Relaxed point defects in BaAl4 (I4/mmm)

Each is one defect in a periodic cell, named by the atoms that it adds and removes. Nearby atoms may have rearranged, and its site needn't be the most stable one. Unless it was free, the lattice is the bulk crystal's, which may come from another functional.

One interstitial H atom (Al8Ba2H), relaxed in r2SCAN with the lattice free:
11
Lattice="-4.6006 -4.6524 0.0046 -4.6113 4.6632 -0.0036 6.9173 -6.9899 -5.5989" pbc="T T T"
Al -0.002 -9.173 -4.421
H -0.002 -2.844 -4.381
Al 0.011 -4.679 -4.328
Al 0.044 -7.009 -2.884
Al 2.366 -4.702 -2.923
Al -2.367 -4.637 -2.932
Al -0.018 -2.063 -2.815
Al -6.891 -2.314 -1.512
Al -2.303 -2.347 -1.447
Ba -4.582 0.041 -0.189
Ba -4.628 -4.6 -0.032
